Relaxed structures from a DFT study of Si on Al's site in LaAlO3 (R-3c)

They can include metastable forms and reference structures, such as a clean host or a free molecule. Learned potentials proposed many of the starting structures, and made any amorphous part.

A periodic cell (Al31La32O96Si, charge +1), relaxed in HSE06:
160
Lattice="0 0 -13.0697 0 -12.3752 4.3566 -10.7172 6.1876 4.3566" pbc="T T T"
O -1.25 -7.11 -9.799
La -2.673 -4.64 -9.798
O -0.169 -4.632 -9.807
O -1.249 -2.165 -9.803
La -5.358 0.001 -9.801
O -2.852 0.003 -9.803
La -0.016 -0.006 -9.81
O -6.609 2.17 -9.801
O -1.429 -8.661 -7.623
La -5.357 -6.19 -7.619
O -2.504 -6.188 -7.62
La 0 -6.186 -7.625
O -4.113 -4.025 -7.627
O -1.428 -3.71 -7.625
La -8.038 -1.543 -7.619
O -5.188 -1.547 -7.63
La -2.683 -1.545 -7.623
O -6.787 0.62 -7.624
O -1.402 0.624 -7.633
O -4.1 0.923 -7.625
O -7.864 3.093 -7.621
La -5.356 3.088 -7.628
O -9.462 5.276 -7.598
Al -0.008 -9.283 -6.539
Al -2.68 -4.64 -6.534
Al -5.359 0.001 -6.535
Al -0.003 -0.007 -6.531
Al -8.033 4.636 -6.539
La -5.355 -3.092 -5.451
O -1.234 -10.206 -5.441
O -3.925 -9.898 -5.447
O -0.158 -7.753 -5.439
O -5.54 -7.731 -5.446
La -2.68 -7.731 -5.446
O -9.285 -5.568 -5.44
O -3.931 -5.56 -5.433
O -6.608 -5.255 -5.443
O -1.248 -5.268 -5.448
O -8.218 -3.092 -5.445
O -2.854 -3.092 -5.449
La -0.004 -3.098 -5.442
O -6.608 -0.929 -5.44
O -1.251 -0.922 -5.444
O -9.292 -0.622 -5.437
O -3.931 -0.618 -5.447
La -8.041 1.546 -5.446
O -5.538 1.554 -5.45
O -9.279 3.743 -5.433
Al -2.674 -10.827 -4.358
Al -10.716 -6.184 -4.352
Al -5.363 -6.187 -4.352
Al -8.037 -1.549 -4.352
Al -2.68 -1.546 -4.357
Al -10.716 3.1 -4.356
O -2.504 -9.284 -3.264
La -0.015 -9.271 -3.26
O -4.113 -7.116 -3.265
O -6.797 -6.802 -3.258
O -1.428 -6.812 -3.272
O -10.532 -4.638 -3.252
La -8.038 -4.64 -3.288
La -2.679 -4.641 -3.269
O -6.79 -2.485 -3.255
O -1.429 -2.475 -3.266
O -4.109 -2.17 -3.27
O -7.86 -0.004 -3.262
La -5.356 0.006 -3.272
O -2.505 0 -3.265
La -0.004 0 -3.263
O -9.466 2.17 -3.269
O -4.111 2.175 -3.265
O -6.787 2.473 -3.27
La -8.04 4.624 -3.26
O -10.533 4.654 -3.267
O -5.201 -4.645 -3.239
O -9.457 -2.181 -3.245
Al -2.68 -7.734 -2.178
Al -5.357 -3.086 -2.182
Al -0.001 -3.093 -2.178
Al -8.038 1.548 -2.178
Al -2.68 1.548 -2.179
La -2.68 -10.826 -1.088
O -0.159 -10.823 -1.117
O -3.932 -8.655 -1.084
O -1.247 -8.352 -1.092
O -6.617 -8.338 -1.087
La -5.345 -6.197 -1.096
O -2.856 -6.184 -1.093
La -0.003 -6.181 -1.085
O -1.26 -4.015 -1.089
O -3.958 -3.717 -1.08
O -5.544 -1.559 -1.089
La -8.037 -1.529 -1.097
La -2.677 -1.547 -1.09
O -0.171 -1.545 -1.083
O -9.289 0.622 -1.087
O -3.932 0.617 -1.088
O -6.611 0.926 -1.087
O -8.217 3.099 -1.094
La -5.359 3.094 -1.088
O -8.205 -6.107 -1.04
O -6.681 -4.049 -1.035
O -9.226 -3.759 -1.038
Al -5.362 -9.276 -0.001
Si -8.039 -4.64 0
Al -2.686 -4.641 0.001
Al -10.714 -0.004 0.001
Al -5.361 -0.004 -0.001
O -6.851 -5.521 1.038
O -9.395 -5.231 1.035
O -7.872 -3.173 1.04
O -1.428 -9.908 1.077
O -5.202 -7.714 1.082
La -2.679 -7.737 1.09
O -1.435 -5.569 1.091
O -4.126 -5.262 1.084
La -5.344 -3.086 1.096
O -2.508 -3.095 1.09
La -0.002 -3.093 1.088
O -9.46 -0.942 1.087
O -4.11 -0.927 1.09
O -6.798 -0.648 1.077
O -1.429 -0.618 1.089
O -10.539 1.541 1.093
La -8.036 1.549 1.09
O -5.19 1.539 1.094
La -2.687 1.548 1.085
O -6.785 3.717 1.08
O -9.469 4.024 1.084
Al -5.352 -6.185 2.182
Al -0.001 -6.187 2.179
Al -8.043 -1.541 2.182
Al -2.68 -1.546 2.178
Al -5.359 3.094 2.178
O -6.62 -7.098 3.245
O -6.615 -2.181 3.242
O -1.247 -11.442 3.27
O -2.855 -9.279 3.263
La -0.003 -9.278 3.263
O -9.287 -6.795 3.255
O -3.931 -6.806 3.267
La -8.038 -4.64 3.288
O -5.545 -4.642 3.252
O -9.279 -2.478 3.258
O -3.931 -2.475 3.268
O -8.213 0.002 3.264
O -9.29 2.476 3.267
La -8.039 4.638 3.263
Al -8.04 -7.731 4.352
Al -2.68 -7.734 4.357
Al -10.714 -3.093 4.352
Al -5.361 -3.096 4.352
Al -8.038 1.548 4.357
O -4.11 -8.357 5.443
O -7.859 -6.188 5.445
O -9.469 -4.025 5.443
O -6.791 -3.712 5.44
O -10.537 -1.549 5.446
O -9.468 0.925 5.444
Al -8.038 -4.64 6.535

A periodic cell (Al31La32O96Si, charge +1), relaxed in DD-r2SCAN (22.6% exact exchange):
160
Lattice="0 0 -13.0462 0 -12.3347 4.3487 -10.6821 6.1673 4.3487" pbc="T T T"
O -1.266 -7.054 -9.782
La -2.665 -4.626 -9.781
O -0.13 -4.618 -9.788
O -1.265 -2.193 -9.785
La -5.341 0.001 -9.783
O -2.802 0.002 -9.785
La -0.017 -0.008 -9.791
O -6.607 2.196 -9.783
O -1.404 -8.599 -7.609
La -5.34 -6.17 -7.606
O -2.536 -6.168 -7.607
La -0.001 -6.166 -7.611
O -4.079 -3.978 -7.613
O -1.403 -3.732 -7.61
La -8.011 -1.539 -7.606
O -5.211 -1.543 -7.616
La -2.675 -1.542 -7.609
O -6.745 0.651 -7.609
O -1.379 0.656 -7.618
O -4.067 0.885 -7.61
O -7.878 3.083 -7.607
La -5.339 3.078 -7.613
O -9.41 5.292 -7.586
Al -0.007 -9.252 -6.526
Al -2.671 -4.626 -6.522
Al -5.342 0 -6.523
Al -0.003 -0.006 -6.519
Al -8.008 4.621 -6.526
O -1.249 -10.14 -5.43
O -3.931 -9.901 -5.437
O -5.482 -7.707 -5.434
La -2.673 -7.706 -5.436
O -0.119 -7.728 -5.429
O -9.276 -5.515 -5.43
O -3.939 -5.509 -5.425
O -6.607 -5.273 -5.432
O -1.264 -5.285 -5.437
O -8.151 -3.083 -5.434
La -5.339 -3.083 -5.44
O -2.806 -3.083 -5.438
La -0.004 -3.089 -5.432
O -6.606 -0.892 -5.429
O -1.266 -0.886 -5.434
O -9.281 -0.655 -5.427
O -3.938 -0.651 -5.436
La -8.014 1.539 -5.436
O -5.481 1.548 -5.439
La -2.672 1.542 -5.434
O -9.27 3.763 -5.425
Al -2.666 -10.792 -4.349
Al -10.681 -6.165 -4.344
Al -5.345 -6.167 -4.344
Al -8.011 -1.545 -4.344
Al -2.671 -1.542 -4.348
Al -10.681 3.089 -4.347
O -2.535 -9.254 -3.258
La -0.016 -9.241 -3.254
O -4.079 -7.058 -3.259
O -1.403 -6.825 -3.265
La -8.012 -4.625 -3.282
La -2.67 -4.626 -3.262
O -1.405 -2.433 -3.26
O -4.076 -2.197 -3.262
O -7.875 -0.004 -3.257
La -5.339 0.005 -3.264
O -2.536 -0.001 -3.259
La -0.004 -0.001 -3.257
O -9.415 2.197 -3.263
O -4.078 2.202 -3.259
O -6.745 2.431 -3.263
O -10.537 4.639 -3.262
La -8.014 4.607 -3.254
O -6.755 -6.813 -3.249
O -10.536 -4.624 -3.245
O -5.222 -4.629 -3.236
O -6.749 -2.444 -3.247
O -9.407 -2.209 -3.24
Al -2.671 -7.709 -2.174
Al -5.34 -3.078 -2.177
Al -0.001 -3.084 -2.174
Al -8.012 1.542 -2.174
Al -2.671 1.542 -2.174
O -0.12 -10.789 -1.112
O -3.939 -8.593 -1.083
O -1.264 -8.36 -1.089
O -6.616 -8.344 -1.084
La -5.326 -6.178 -1.094
O -2.807 -6.164 -1.089
La -0.003 -6.162 -1.083
O -1.275 -3.969 -1.086
O -3.964 -3.74 -1.079
O -5.487 -1.555 -1.086
La -8.011 -1.523 -1.094
La -2.668 -1.542 -1.087
O -0.132 -1.541 -1.081
O -3.939 0.649 -1.086
O -9.279 0.653 -1.085
O -6.61 0.887 -1.085
O -8.15 3.088 -1.091
La -5.341 3.083 -1.085
O -8.14 -6.089 -1.037
O -6.678 -4.003 -1.033
O -9.216 -3.78 -1.035
Al -5.345 -9.246 0
Si -8.012 -4.625 0.001
Al -2.677 -4.626 0.001
Al -10.679 -0.004 0.001
Al -5.344 -0.005 0
O -6.809 -5.471 1.036
O -9.347 -5.248 1.034
O -7.884 -3.162 1.038
O -1.403 -9.909 1.077
O -5.224 -7.691 1.082
La -2.67 -7.712 1.089
O -1.411 -5.517 1.089
O -4.093 -5.279 1.082
La -5.325 -3.076 1.095
O -2.54 -3.085 1.088
La -0.002 -3.085 1.086
O -9.409 -0.906 1.085
O -4.077 -0.89 1.088
O -6.755 -0.679 1.077
O -1.404 -0.651 1.088
O -10.544 1.536 1.092
La -8.011 1.545 1.089
O -5.212 1.534 1.092
La -2.677 1.542 1.084
O -6.743 3.739 1.08
O -9.418 3.976 1.082
Al -5.336 -6.166 2.178
Al -0.001 -6.167 2.175
Al -8.016 -1.537 2.178
Al -2.671 -1.542 2.175
Al -5.342 3.084 2.175
O -6.618 -7.042 3.241
O -9.276 -6.807 3.248
O -5.488 -4.627 3.246
O -6.614 -2.208 3.239
O -1.264 -11.44 3.266
O -2.807 -9.25 3.259
La -0.003 -9.249 3.258
O -3.939 -6.819 3.261
La -8.012 -4.625 3.283
O -9.27 -2.437 3.25
O -3.939 -2.432 3.262
O -8.147 0.001 3.259
O -9.279 2.432 3.262
La -8.013 4.623 3.258
Al -8.013 -7.706 4.345
Al -2.671 -7.709 4.349
Al -10.679 -3.084 4.345
Al -5.344 -3.086 4.345
Al -8.012 1.542 4.349
O -4.076 -8.364 5.434
O -7.873 -6.168 5.436
O -9.418 -3.978 5.434
O -6.749 -3.735 5.431
O -10.542 -1.544 5.435
O -9.417 0.887 5.435
Al -8.012 -4.625 6.524

A periodic cell (Al31La32O96Si, charge +1), relaxed in r2SCAN:
160
Lattice="0 0 -13.1111 0 -12.3986 4.3704 -10.7375 6.1993 4.3704" pbc="T T T"
O -1.417 -0.643 -12.017
O -1.266 -7.102 -9.831
La -2.679 -4.65 -9.829
O -0.145 -4.642 -9.837
O -1.266 -2.193 -9.833
La -5.369 0.001 -9.832
O -2.832 0.002 -9.833
La -0.017 -0.008 -9.84
O -6.635 2.196 -9.832
O -4.106 -4.01 -7.651
O -5.224 -1.55 -7.654
O -1.392 0.648 -7.657
La -5.367 3.094 -7.651
O -1.418 -8.655 -7.647
La -5.367 -6.202 -7.643
O -2.535 -6.2 -7.645
La -0.001 -6.198 -7.649
O -1.417 -3.74 -7.648
La -8.053 -1.547 -7.643
La -2.688 -1.55 -7.647
O -6.786 0.643 -7.648
O -4.094 0.902 -7.647
O -7.905 3.099 -7.645
O -9.465 5.308 -7.624
Al -0.008 -9.3 -6.559
Al -2.685 -4.65 -6.555
Al -5.369 0 -6.555
Al -0.003 -0.006 -6.551
Al -8.049 4.644 -6.559
O -1.25 -10.204 -5.458
O -3.946 -9.941 -5.463
O -0.133 -7.768 -5.456
O -5.525 -7.747 -5.461
La -2.686 -7.746 -5.463
O -9.318 -5.556 -5.458
O -3.953 -5.549 -5.452
O -6.635 -5.289 -5.459
O -1.265 -5.301 -5.464
O -8.208 -3.099 -5.461
La -5.366 -3.099 -5.467
O -2.835 -3.099 -5.465
La -0.004 -3.105 -5.459
O -6.634 -0.909 -5.458
O -1.267 -0.903 -5.462
O -9.323 -0.647 -5.453
O -3.952 -0.643 -5.463
La -8.056 1.547 -5.463
O -5.523 1.556 -5.466
La -2.686 1.55 -5.461
O -9.311 3.771 -5.452
Al -2.68 -10.848 -4.371
Al -10.736 -6.196 -4.365
Al -5.373 -6.199 -4.365
Al -8.052 -1.553 -4.365
Al -2.685 -1.55 -4.37
Al -10.736 3.105 -4.369
O -2.534 -9.302 -3.275
La -0.016 -9.288 -3.27
O -4.106 -7.107 -3.276
O -6.796 -6.838 -3.266
O -1.417 -6.848 -3.28
O -5.236 -4.653 -3.251
O -10.577 -4.647 -3.262
La -8.054 -4.649 -3.298
La -2.684 -4.65 -3.278
O -6.789 -2.468 -3.265
O -1.418 -2.457 -3.277
O -9.462 -2.209 -3.255
O -4.103 -2.197 -3.278
O -7.901 -0.004 -3.273
La -5.366 0.005 -3.281
O -2.535 0 -3.275
La -0.004 -0.001 -3.273
O -9.47 2.196 -3.28
O -4.105 2.202 -3.276
O -6.787 2.455 -3.278
La -8.055 4.631 -3.27
O -10.578 4.662 -3.278
Al -2.685 -7.749 -2.185
Al -5.367 -3.093 -2.189
Al -0.001 -3.1 -2.184
Al -8.054 1.55 -2.185
Al -2.685 1.55 -2.185
O -0.135 -10.845 -1.118
O -3.953 -8.65 -1.089
O -6.644 -8.377 -1.089
O -1.264 -8.392 -1.094
La -5.354 -6.21 -1.099
O -2.836 -6.197 -1.095
La -0.003 -6.194 -1.088
O -1.276 -4.001 -1.093
O -3.978 -3.748 -1.083
O -5.529 -1.563 -1.092
La -8.052 -1.531 -1.099
La -2.682 -1.55 -1.093
O -0.146 -1.549 -1.085
O -9.321 0.645 -1.091
O -3.953 0.64 -1.092
O -6.638 0.904 -1.09
O -8.206 3.104 -1.096
La -5.369 3.099 -1.091
O -8.196 -6.122 -1.043
O -6.706 -4.035 -1.039
O -9.259 -3.788 -1.04
Al -5.373 -9.295 -0.001
Al -2.69 -4.65 0.002
Si -8.054 -4.649 0.001
Al -10.735 -0.004 0.002
Al -5.372 -0.005 0
O -6.849 -5.511 1.041
O -9.402 -5.264 1.04
O -7.912 -3.177 1.044
O -1.417 -9.949 1.083
La -2.684 -7.752 1.094
O -5.237 -7.73 1.086
O -1.424 -5.557 1.094
O -4.12 -5.294 1.089
La -5.353 -3.092 1.1
O -2.538 -3.101 1.093
La -0.002 -3.1 1.092
O -9.464 -0.922 1.09
O -4.104 -0.907 1.093
O -6.796 -0.671 1.083
O -10.584 1.544 1.097
O -5.225 1.542 1.097
La -8.052 1.553 1.094
La -2.691 1.55 1.089
O -6.784 3.746 1.084
O -9.473 4.009 1.088
Al -5.362 -6.198 2.19
Al -0.001 -6.199 2.186
Al -8.058 -1.544 2.19
Al -2.685 -1.55 2.186
Al -5.369 3.1 2.185
O -1.264 -11.488 3.282
O -2.835 -9.298 3.275
La -0.003 -9.297 3.274
O -6.646 -7.09 3.256
O -9.318 -6.831 3.266
O -3.953 -6.843 3.278
O -5.53 -4.652 3.263
La -8.054 -4.649 3.299
O -9.312 -2.461 3.267
O -3.953 -2.457 3.278
O -6.642 -2.209 3.255
O -8.203 0.001 3.276
O -9.321 2.456 3.279
La -8.055 4.647 3.274
Al -8.055 -7.746 4.366
Al -2.685 -7.749 4.371
Al -10.735 -3.1 4.366
Al -5.372 -3.102 4.366
Al -8.054 1.55 4.371
O -4.104 -8.396 5.462
O -7.9 -6.2 5.463
O -9.473 -4.01 5.46
O -6.79 -3.743 5.459
O -10.583 -1.552 5.462
O -9.472 0.904 5.463
Al -8.054 -4.649 6.556
